Relaxed structures from a DFT study of CH3CH2C adsorbed on Pt(111)

They can include metastable forms and reference structures, such as a clean host or a free molecule. Learned potentials proposed many of the starting structures, and made any amorphous part.

A slab (C3H5Pt76), relaxed in rev-vdW-DF2 with the first 38 atoms held:
84
Lattice="12.1874 0 0 -6.0937 10.5546 0 0 0 25" pbc="T T F"
Pt 0 0 6
Pt 4.811 0.555 6
Pt 9.622 1.111 6
Pt 2.245 1.667 6
Pt 7.056 2.222 6
Pt -0.321 2.777 6
Pt 4.49 3.333 6
Pt 9.301 3.889 6
Pt 1.924 4.444 6
Pt 6.735 5 6
Pt -0.641 5.555 6
Pt 4.169 6.111 6
Pt -3.207 6.666 6
Pt 1.604 7.222 6
Pt 6.414 7.777 6
Pt -0.962 8.333 6
Pt 3.849 8.888 6
Pt -3.528 9.444 6
Pt 1.283 9.999 6
Pt 3.207 0.37 8.283
Pt 8.018 0.926 8.283
Pt 0.641 1.481 8.283
Pt 5.452 2.037 8.283
Pt 10.263 2.592 8.283
Pt 2.886 3.148 8.283
Pt 7.697 3.703 8.283
Pt 0.321 4.259 8.283
Pt 5.132 4.814 8.283
Pt -2.245 5.37 8.283
Pt 2.566 5.925 8.283
Pt 7.377 6.481 8.283
Pt 0 7.036 8.283
Pt 4.811 7.592 8.283
Pt -2.566 8.147 8.283
Pt 2.245 8.703 8.283
Pt -5.132 9.258 8.283
Pt -0.321 9.814 8.283
Pt 4.49 10.369 8.283
Pt 1.607 0.188 10.54
Pt 11.212 1.295 10.54
Pt 1.282 2.957 10.539
Pt -1.294 4.069 10.535
Pt 8.34 5.188 10.539
Pt 0.974 5.727 10.536
Pt 5.778 6.29 10.539
Pt -1.596 6.862 10.537
Pt 3.217 7.388 10.54
Pt -4.157 7.975 10.541
Pt 0.65 8.512 10.539
Pt 5.454 9.071 10.535
Pt 2.884 10.179 10.538
Pt 6.414 0.743 10.575
Pt 3.859 1.849 10.574
Pt 8.63 2.403 10.566
Pt 6.094 3.509 10.572
Pt 3.548 4.598 10.565
Pt -1.904 9.657 10.568
Pt 12.184 0 12.828
Pt 9.621 1.113 12.838
Pt 2.199 1.669 12.833
Pt -0.329 2.79 12.83
Pt 9.307 3.895 12.837
Pt 1.929 4.446 12.838
Pt 6.766 5.055 12.83
Pt -0.633 5.558 12.821
Pt 4.181 6.111 12.839
Pt -3.188 6.682 12.83
Pt 1.615 7.209 12.834
Pt 6.421 7.798 12.829
Pt -0.948 8.339 12.835
Pt 3.865 8.887 12.831
Pt -3.515 9.459 12.838
Pt 1.322 9.956 12.834
Pt 4.806 0.528 12.978
Pt 7.101 2.233 12.97
Pt 4.474 3.369 12.968
C 5.461 2.049 14.115
C 5.461 2.048 15.609
H 6.047 1.174 15.945
H 4.421 1.882 15.943
H 7.061 3.5 15.908
H 5.427 4.208 15.909
C 6.021 3.338 16.224
H 5.993 3.271 17.32

A slab (C3H5Pt76), relaxed in rev-vdW-DF2 with the first 38 atoms held:
84
Lattice="12.1874 0 0 -6.0937 10.5546 0 0 0 25" pbc="T T F"
Pt 0 0 6
Pt 4.811 0.555 6
Pt 9.622 1.111 6
Pt 2.245 1.667 6
Pt 7.056 2.222 6
Pt -0.321 2.777 6
Pt 4.49 3.333 6
Pt 9.301 3.889 6
Pt 1.924 4.444 6
Pt 6.735 5 6
Pt -0.641 5.555 6
Pt 4.169 6.111 6
Pt -3.207 6.666 6
Pt 1.604 7.222 6
Pt 6.414 7.777 6
Pt -0.962 8.333 6
Pt 3.849 8.888 6
Pt -3.528 9.444 6
Pt 1.283 9.999 6
Pt 3.207 0.37 8.283
Pt 8.018 0.926 8.283
Pt 0.641 1.481 8.283
Pt 5.452 2.037 8.283
Pt 10.263 2.592 8.283
Pt 2.886 3.148 8.283
Pt 7.697 3.703 8.283
Pt 0.321 4.259 8.283
Pt 5.132 4.814 8.283
Pt -2.245 5.37 8.283
Pt 2.566 5.925 8.283
Pt 7.377 6.481 8.283
Pt 0 7.036 8.283
Pt 4.811 7.592 8.283
Pt -2.566 8.147 8.283
Pt 2.245 8.703 8.283
Pt -5.132 9.258 8.283
Pt -0.321 9.814 8.283
Pt 4.49 10.369 8.283
Pt 6.413 0.736 10.54
Pt 11.23 1.29 10.532
Pt 3.849 1.847 10.543
Pt 8.663 2.41 10.54
Pt 1.287 2.957 10.54
Pt 6.098 3.519 10.532
Pt -1.283 4.074 10.542
Pt 3.534 4.632 10.542
Pt 0.958 5.739 10.541
Pt 3.213 7.405 10.542
Pt 0.642 8.514 10.532
Pt 2.896 10.178 10.539
Pt 1.612 0.17 10.563
Pt 8.346 5.198 10.564
Pt 5.785 6.307 10.565
Pt -1.616 6.85 10.563
Pt -4.167 7.96 10.563
Pt 5.467 9.059 10.565
Pt -1.936 9.622 10.562
Pt -0.024 0.049 12.83
Pt 4.819 0.56 12.841
Pt 9.621 1.117 12.835
Pt 2.246 1.681 12.842
Pt 7.068 2.217 12.83
Pt -0.317 2.796 12.833
Pt 4.49 3.334 12.83
Pt 9.307 3.892 12.843
Pt 1.93 4.452 12.829
Pt 6.723 4.96 12.829
Pt -0.629 5.561 12.844
Pt 4.174 6.116 12.843
Pt 1.624 7.224 12.834
Pt -0.903 8.341 12.826
Pt 3.856 8.897 12.844
Pt 1.297 10.013 12.831
Pt -3.181 6.647 12.958
Pt 6.394 7.779 12.967
Pt -3.51 9.485 12.956
C -4.154 7.973 14.109
C -4.155 7.972 15.602
H 7.598 7.012 15.936
H -2.075 7.377 15.894
H -4.843 8.768 15.937
H -2.336 9.139 15.914
C -2.762 8.172 16.218
H -2.834 8.149 17.314

A slab (C3H5Pt76), relaxed in rev-vdW-DF2 with the first 38 atoms held:
84
Lattice="12.1874 0 0 -6.0937 10.5546 0 0 0 25" pbc="T T F"
Pt 0 0 6
Pt 4.811 0.555 6
Pt 9.622 1.111 6
Pt 2.245 1.667 6
Pt 7.056 2.222 6
Pt -0.321 2.777 6
Pt 4.49 3.333 6
Pt 9.301 3.889 6
Pt 1.924 4.444 6
Pt 6.735 5 6
Pt -0.641 5.555 6
Pt 4.169 6.111 6
Pt -3.207 6.666 6
Pt 1.604 7.222 6
Pt 6.414 7.777 6
Pt -0.962 8.333 6
Pt 3.849 8.888 6
Pt -3.528 9.444 6
Pt 1.283 9.999 6
Pt 3.207 0.37 8.283
Pt 8.018 0.926 8.283
Pt 0.641 1.481 8.283
Pt 5.452 2.037 8.283
Pt 10.263 2.592 8.283
Pt 2.886 3.148 8.283
Pt 7.697 3.703 8.283
Pt 0.321 4.259 8.283
Pt 5.132 4.814 8.283
Pt -2.245 5.37 8.283
Pt 2.566 5.925 8.283
Pt 7.377 6.481 8.283
Pt 0 7.036 8.283
Pt 4.811 7.592 8.283
Pt -2.566 8.147 8.283
Pt 2.245 8.703 8.283
Pt -5.132 9.258 8.283
Pt -0.321 9.814 8.283
Pt 4.49 10.369 8.283
Pt 1.602 0.18 10.538
Pt 6.418 0.743 10.54
Pt 3.835 1.851 10.54
Pt 6.093 3.513 10.539
Pt 3.516 4.625 10.535
Pt 0.962 5.744 10.539
Pt 5.784 6.282 10.536
Pt -1.598 6.845 10.54
Pt 3.214 7.417 10.537
Pt -4.16 7.943 10.54
Pt 0.654 8.53 10.541
Pt 5.46 9.067 10.539
Pt -1.923 9.626 10.535
Pt 11.225 1.299 10.573
Pt 8.669 2.406 10.573
Pt 1.253 2.958 10.566
Pt -1.284 4.065 10.574
Pt 8.359 5.153 10.566
Pt 2.906 10.212 10.566
Pt 4.807 0.555 12.828
Pt 2.244 1.668 12.839
Pt 7.009 2.224 12.833
Pt 4.482 3.345 12.83
Pt 1.93 4.45 12.836
Pt 6.739 5.001 12.838
Pt -0.612 5.61 12.833
Pt 4.177 6.114 12.821
Pt -3.196 6.666 12.839
Pt 1.622 7.237 12.83
Pt 6.425 7.764 12.834
Pt -0.956 8.353 12.829
Pt 3.862 8.894 12.835
Pt -3.512 9.443 12.831
Pt 1.296 10.014 12.838
Pt -6.054 10.511 12.832
Pt 9.616 1.081 12.971
Pt -0.276 2.788 12.97
Pt 9.285 3.924 12.974
C 10.271 2.599 14.114
C 10.265 2.601 15.608
H 10.764 0.498 15.908
H -0.015 1.589 15.926
H 9.215 2.511 15.939
H -1.566 3.592 15.944
C 11.12 1.487 16.229
H 11.064 1.542 17.325
